Relaxed crystal structures

RbNa5Bi2 (P3m1), relaxed in r2SCAN+rVV10:
{"group": "P3m1", "cell": {"a": 5.463, "c": 10.527}, "sites": [["Rb", "1a", 0, 0, 0], ["Na", "1a", 0, 0, 0.3371], ["Na", "1b", "1/3", "2/3", 0.4871], ["Na", "1b", "1/3", "2/3", 0.7916], ["Na", "1c", "2/3", "1/3", 0.2141], ["Na", "1c", "2/3", "1/3", 0.6356], ["Bi", "1a", 0, 0, 0.648], ["Bi", "1b", "1/3", "2/3", 0.1893]]}

Na2LiYBi2 (P-4m2), relaxed in r2SCAN+rVV10:
{"group": "P-4m2", "cell": {"a": 5.059, "c": 7.386}, "sites": [["Y", "1a", 0, 0, 0], ["Li", "1b", 0.5, 0.5, 0], ["Na", "1c", 0.5, 0.5, 0.5], ["Na", "1d", 0, 0, 0.5], ["Bi", "2g", 0, 0.5, 0.2281]]}

Na2LiScBi2 (P-4m2), relaxed in r2SCAN+rVV10:
{"group": "P-4m2", "cell": {"a": 4.92, "c": 7.241}, "sites": [["Sc", "1a", 0, 0, 0], ["Li", "1b", 0.5, 0.5, 0], ["Na", "1c", 0.5, 0.5, 0.5], ["Na", "1d", 0, 0, 0.5], ["Bi", "2g", 0, 0.5, 0.2162]]}

Na2LiLuBi2 (P-4m2), relaxed in r2SCAN+rVV10:
{"group": "P-4m2", "cell": {"a": 5.002, "c": 7.344}, "sites": [["Lu", "1a", 0, 0, 0], ["Li", "1b", 0.5, 0.5, 0], ["Na", "1c", 0.5, 0.5, 0.5], ["Na", "1d", 0, 0, 0.5], ["Bi", "2g", 0, 0.5, 0.2247]]}

Na2ScAgBi2 (P-4m2), relaxed in r2SCAN+rVV10:
{"group": "P-4m2", "cell": {"a": 4.834, "c": 7.397}, "sites": [["Sc", "1a", 0, 0, 0], ["Ag", "1b", 0.5, 0.5, 0], ["Na", "1c", 0.5, 0.5, 0.5], ["Na", "1d", 0, 0, 0.5], ["Bi", "2g", 0, 0.5, 0.223]]}

NaCaBi (P4/nmm), relaxed in r2SCAN+rVV10:
{"group": "P4/nmm", "origin": 2, "cell": {"a": 4.655, "c": 8.389}, "sites": [["Na", "2a", 0.75, 0.25, 0], ["Ca", "2c", 0.25, 0.25, 0.6447], ["Bi", "2c", 0.25, 0.25, 0.2636]]}
